Relaxed structures: F-43m YPtSb(110) on Fm-3m CaF2(110)

2 cells of YPtSb(110) on 3 of CaF2(110), with [001] along [1-1-2]; the film is strained by +1.2% and +1.2% in the plane and −0.9% along its normal. The learned potential PET-MAD placed the film on the substrate, for up to three pairs of terminations. DFT then relaxed up to 6 Å on each side of the interface, with the rest of the substrate held and the rest of the film rigid, and the same atoms of each slab alone.

The strained slab of F-43m YPtSb(110) alone (20 Pt, 20 Sb and 20 Y atoms), relaxed in r2SCAN+rVV10:
60
Lattice="3.8374 5.4269 0 -7.6747 5.4269 0 0 0 34.56" pbc="T T F"
Sb -0.192 6.845 6.819
Sb -4.03 9.558 6.819
Y -2.107 4.137 6.958
Y -5.944 6.851 6.958
Pt 0.75 4.107 7.162
Pt -3.087 6.82 7.162
Sb -0.219 2.736 9.231
Pt -3.037 2.822 9.243
Sb -4.056 5.45 9.231
Pt -6.874 5.535 9.243
Y 1.74 5.508 9.213
Y -2.097 8.221 9.213
Y -2.103 4.141 11.529
Pt 0.766 4.126 11.53
Pt -3.071 6.84 11.53
Sb -0.196 6.841 11.53
Y -5.941 6.855 11.529
Sb -4.033 9.555 11.53
Pt -3.071 2.77 13.831
Sb -0.196 2.771 13.831
Pt -6.908 5.483 13.831
Sb -4.033 5.485 13.831
Y 1.734 5.498 13.83
Y -2.103 8.212 13.83
Y -2.103 4.141 16.132
Pt 0.766 4.126 16.133
Pt -3.071 6.84 16.133
Sb -0.196 6.841 16.132
Y -5.941 6.855 16.132
Sb -4.033 9.555 16.132
Pt -3.071 2.77 18.434
Sb -0.196 2.771 18.433
Pt -6.908 5.483 18.434
Sb -4.033 5.485 18.433
Y 1.734 5.498 18.433
Y -2.103 8.212 18.433
Y -2.103 4.141 20.734
Pt 0.766 4.126 20.735
Pt -3.071 6.84 20.735
Sb -0.196 6.841 20.734
Y -5.941 6.855 20.734
Sb -4.033 9.555 20.734
Pt -3.071 2.77 23.036
Sb -0.196 2.771 23.035
Pt -6.908 5.483 23.036
Sb -4.033 5.485 23.035
Y 1.734 5.498 23.035
Y -2.103 8.212 23.035
Y -2.088 4.165 25.329
Pt 0.784 4.16 25.349
Sb -0.205 6.826 25.32
Y -5.926 6.879 25.329
Pt -3.053 6.874 25.349
Sb -4.042 9.539 25.32
Pt -3.052 2.79 27.423
Pt -6.889 5.503 27.423
Y 1.74 5.5 27.611
Y -2.098 8.213 27.611
Sb -0.198 2.765 27.719
Sb -4.035 5.478 27.719
